Relaxed structures: P42/mnm ZnF2(101) on P-3m1 Mg3Sb2(10-11)

3 cells of ZnF2(101) on 2 of Mg3Sb2(10-11), with [010] along [1-210]; the film is strained by −2.6% and −2.8% in the plane and +3.0% along its normal. The learned potential PET-MAD placed the film on the substrate, for up to three pairs of terminations. DFT then relaxed up to 6 Å on each side of the interface, with the rest of the substrate held and the rest of the film rigid, and the same atoms of each slab alone.

The interface (84 F, 42 Mg, 28 Sb and 42 Zn atoms), relaxed in r2SCAN+rVV10:
196
Lattice="4.5591 0 0 0 16.4286 0 0 0 56" pbc="T T F"
Mg 4.556 1.534 7.253
Mg 2.276 9.749 7.253
Sb 2.276 3.074 7.622
Sb 4.556 11.288 7.622
Mg 4.558 5.121 8.307
Sb 2.277 7.112 8.264
Mg 2.279 13.335 8.307
Sb 4.556 15.327 8.264
Mg 2.276 0.375 9.102
Mg 4.555 8.589 9.102
Mg 2.282 3.335 10.453
Mg 0.002 11.549 10.453
Sb 4.558 4.881 11.18
Sb 2.278 13.095 11.18
Mg 2.284 6.996 11.387
Mg 0.004 15.21 11.387
Sb 2.28 0.794 11.885
Sb 0 9.008 11.885
Mg 0 2.308 12.556
Mg 2.28 10.523 12.556
Mg 0 5.255 13.943
Mg 2.28 13.469 13.943
Sb 2.28 6.769 14.613
Sb 0 14.983 14.613
Mg 2.28 0.623 14.98
Mg 0 8.838 14.98
Sb 0 2.692 15.348
Sb 2.28 10.906 15.348
Mg 2.28 4.206 16.018
Mg 0 12.42 16.018
Mg 2.28 7.153 17.405
Mg 0 15.367 17.405
Sb 2.28 0.453 18.076
Sb 0 8.667 18.076
Mg 0 2.521 18.443
Mg 2.28 10.735 18.443
Sb 2.28 4.589 18.81
Sb 0 12.804 18.81
Mg 0 6.104 19.481
Mg 2.28 14.318 19.481
Mg 2.28 0.836 20.867
Mg 0 9.05 20.867
Sb 0 2.35 21.538
Sb 2.28 10.565 21.538
Mg 2.28 4.419 21.905
Mg 0 12.633 21.905
Sb 0 6.487 22.272
Sb 2.28 14.701 22.272
Mg 2.28 8.002 22.943
Mg 0 16.216 22.943
Mg 0 2.734 24.329
Mg 2.28 10.948 24.329
Sb 2.288 4.254 25.036
Sb 4.551 12.469 25.037
Mg 0.096 6.341 25.349
Mg 2.187 14.555 25.345
Sb 4.463 0.147 25.729
Sb 2.377 8.361 25.729
Mg 2.183 1.69 26.422
Mg 0.098 9.904 26.423
Mg 2.383 4.643 27.855
Mg 4.464 12.858 27.856
Sb 0.233 6.124 28.709
Sb 2.056 14.338 28.708
Mg 2.642 8.131 28.841
Mg 4.206 16.347 28.838
Sb 1.995 2.015 29.17
Sb 0.294 10.229 29.17
Mg 4.309 3.52 29.935
Mg 2.539 11.734 29.935
F 2.98 7.745 30.741
F 3.872 15.961 30.737
F 3.158 4.74 31.078
F 3.688 12.956 31.078
Zn 0.051 6.133 31.436
Zn 2.228 14.344 31.431
F 4.149 2.423 31.553
F 2.699 10.636 31.552
Zn 2.213 3.22 31.894
Zn 0.074 11.435 31.895
Zn 0.093 0.615 32.079
Zn 2.195 8.83 32.079
F 0.86 4.49 32.556
F 1.423 12.708 32.557
F 1.087 15.385 32.649
F 1.713 1.495 32.695
F 1.201 7.172 32.651
F 0.575 9.709 32.695
F 3.585 6.003 33.547
F 3.265 14.216 33.55
F 3.817 0.529 33.845
F 3.035 3.332 33.791
F 3.032 8.743 33.846
F 3.814 11.547 33.793
Zn 4.506 4.449 34.438
Zn 2.343 12.665 34.439
Zn 2.237 7.033 34.514
Zn 0.052 15.248 34.514
Zn 2.311 1.657 34.615
Zn 4.537 9.872 34.615
F 0.83 2.787 35.295
F 1.458 11.002 35.295
F 1.403 0.02 35.367
F 1.333 5.495 35.364
F 0.886 8.234 35.366
F 0.956 13.709 35.364
F 3.216 1.535 36.362
F 3.633 4.272 36.362
F 3.216 7.011 36.362
F 3.633 9.749 36.362
F 3.216 12.487 36.362
F 3.633 15.225 36.362
Zn 0.005 2.703 37.207
Zn 2.284 5.441 37.206
Zn 0.005 8.179 37.207
Zn 2.284 10.917 37.206
Zn 0.005 13.655 37.207
Zn 2.284 16.394 37.206
F 0.937 1.135 38.053
F 1.354 3.871 38.052
F 0.937 6.611 38.053
F 1.354 9.347 38.052
F 0.937 12.087 38.053
F 1.354 14.823 38.052
F 3.633 2.58 39.045
F 3.216 5.318 39.044
F 3.633 8.056 39.045
F 3.216 10.795 39.044
F 3.633 13.532 39.045
F 3.216 16.271 39.044
Zn 0.005 1.01 39.889
Zn 2.284 3.749 39.889
Zn 0.005 6.487 39.889
Zn 2.284 9.225 39.889
Zn 0.005 11.963 39.889
Zn 2.284 14.701 39.889
F 1.354 2.178 40.735
F 0.937 4.919 40.736
F 1.354 7.654 40.735
F 0.937 10.395 40.736
F 1.354 13.13 40.735
F 0.937 15.871 40.736
F 3.633 0.887 41.727
F 3.216 3.626 41.727
F 3.633 6.364 41.727
F 3.216 9.102 41.727
F 3.633 11.84 41.727
F 3.216 14.578 41.727
Zn 2.284 2.056 42.572
Zn 0.005 4.794 42.572
Zn 2.284 7.532 42.572
Zn 0.005 10.27 42.572
Zn 2.284 13.009 42.572
Zn 0.005 15.747 42.572
F 1.354 0.486 43.417
F 0.937 3.226 43.418
F 1.354 5.962 43.417
F 0.937 8.703 43.418
F 1.354 11.438 43.417
F 0.937 14.179 43.418
F 3.196 1.974 44.416
F 3.658 4.716 44.417
F 3.196 7.45 44.416
F 3.658 10.192 44.417
F 3.196 12.926 44.416
F 3.658 15.668 44.417
Zn 2.315 0.394 45.263
Zn 4.535 3.134 45.263
Zn 2.315 5.871 45.263
Zn 4.535 8.61 45.263
Zn 2.315 11.347 45.263
Zn 4.535 14.086 45.263
F 0.891 1.521 46.017
F 1.402 4.257 46.018
F 0.891 6.997 46.017
F 1.402 9.734 46.018
F 0.891 12.473 46.017
F 1.402 15.21 46.018
F 3.17 0.3 47.164
F 3.683 3.036 47.164
F 3.17 5.776 47.164
F 3.683 8.512 47.164
F 3.17 11.252 47.164
F 3.683 13.988 47.164
Zn 0.143 1.398 47.887
Zn 2.154 4.137 47.889
Zn 0.143 6.874 47.887
Zn 2.154 9.613 47.889
Zn 0.143 12.35 47.887
Zn 2.154 15.089 47.889
F 1.427 2.574 48.722
F 0.868 5.311 48.72
F 1.427 8.05 48.722
F 0.868 10.788 48.72
F 1.427 13.526 48.722
F 0.868 16.264 48.72

The strained slab of P42/mnm ZnF2(101) alone (84 F and 42 Zn atoms), relaxed in r2SCAN+rVV10:
126
Lattice="4.5591 0 0 0 16.4286 0 0 0 30.72" pbc="T T F"
F 3.71 2.238 6.529
F 3.144 4.976 6.531
F 3.711 7.715 6.529
F 3.143 10.452 6.531
F 3.709 13.19 6.529
F 3.143 15.929 6.531
Zn 4.431 0.671 7.361
Zn 2.422 3.407 7.361
Zn 4.431 6.147 7.361
Zn 2.422 8.884 7.361
Zn 4.431 11.623 7.361
Zn 2.422 14.36 7.361
F 1.41 1.763 8.082
F 0.886 4.502 8.081
F 1.41 7.24 8.082
F 0.887 9.978 8.081
F 1.41 12.716 8.082
F 0.887 15.455 8.081
F 3.683 0.548 9.234
F 3.17 3.284 9.232
F 3.683 6.025 9.234
F 3.17 8.76 9.232
F 3.683 11.501 9.234
F 3.17 14.237 9.232
Zn 2.256 1.67 9.988
Zn 0.037 4.408 9.986
Zn 2.256 7.146 9.988
Zn 0.037 9.884 9.986
Zn 2.256 12.623 9.988
Zn 0.037 15.361 9.986
F 1.381 0.086 10.832
F 0.914 2.825 10.83
F 1.381 5.562 10.832
F 0.914 8.301 10.83
F 1.381 11.038 10.832
F 0.914 13.778 10.83
F 3.219 1.578 11.831
F 3.636 4.316 11.832
F 3.219 7.054 11.831
F 3.636 9.792 11.832
F 3.219 12.53 11.831
F 3.636 15.268 11.832
Zn 2.288 0.008 12.676
Zn 0.008 2.746 12.676
Zn 2.288 5.484 12.676
Zn 0.008 8.222 12.676
Zn 2.288 10.961 12.676
Zn 0.008 13.699 12.676
F 0.941 1.178 13.523
F 1.357 3.914 13.522
F 0.941 6.654 13.523
F 1.357 9.39 13.522
F 0.941 12.131 13.523
F 1.357 14.866 13.522
F 3.636 2.623 14.514
F 3.219 5.362 14.514
F 3.636 8.099 14.514
F 3.219 10.838 14.514
F 3.636 13.576 14.514
F 3.219 16.314 14.514
Zn 0.008 1.054 15.359
Zn 2.288 3.792 15.359
Zn 0.008 6.53 15.359
Zn 2.288 9.268 15.359
Zn 0.008 12.006 15.359
Zn 2.288 14.744 15.359
F 1.357 2.221 16.204
F 0.941 4.962 16.205
F 1.357 7.698 16.204
F 0.941 10.438 16.205
F 1.357 13.174 16.204
F 0.941 15.914 16.205
F 3.636 0.931 17.197
F 3.219 3.669 17.197
F 3.636 6.407 17.197
F 3.219 9.145 17.197
F 3.636 11.883 17.197
F 3.219 14.621 17.197
Zn 2.288 2.099 18.041
Zn 0.008 4.837 18.042
Zn 2.288 7.576 18.041
Zn 0.008 10.314 18.042
Zn 2.288 13.052 18.041
Zn 0.008 15.79 18.042
F 1.357 0.529 18.887
F 0.941 3.27 18.888
F 1.357 6.005 18.887
F 0.941 8.746 18.888
F 1.357 11.481 18.887
F 0.941 14.222 18.888
F 3.199 2.017 19.886
F 3.661 4.759 19.887
F 3.199 7.493 19.886
F 3.661 10.236 19.887
F 3.199 12.97 19.886
F 3.661 15.712 19.887
Zn 2.318 0.438 20.732
Zn 4.538 3.177 20.732
Zn 2.318 5.914 20.732
Zn 4.538 8.653 20.732
Zn 2.318 11.39 20.732
Zn 4.538 14.129 20.732
F 0.894 1.564 21.486
F 1.405 4.301 21.488
F 0.894 7.04 21.486
F 1.405 9.777 21.488
F 0.894 12.516 21.486
F 1.405 15.253 21.488
F 3.174 0.343 22.634
F 3.686 3.079 22.634
F 3.174 5.819 22.634
F 3.686 8.555 22.634
F 3.174 11.295 22.634
F 3.686 14.031 22.634
Zn 0.147 1.441 23.357
Zn 2.157 4.18 23.359
Zn 0.147 6.917 23.357
Zn 2.157 9.657 23.359
Zn 0.147 12.393 23.357
Zn 2.157 15.133 23.359
F 1.43 2.617 24.191
F 0.871 5.355 24.19
F 1.43 8.093 24.191
F 0.871 10.831 24.19
F 1.43 13.569 24.191
F 0.871 16.307 24.19
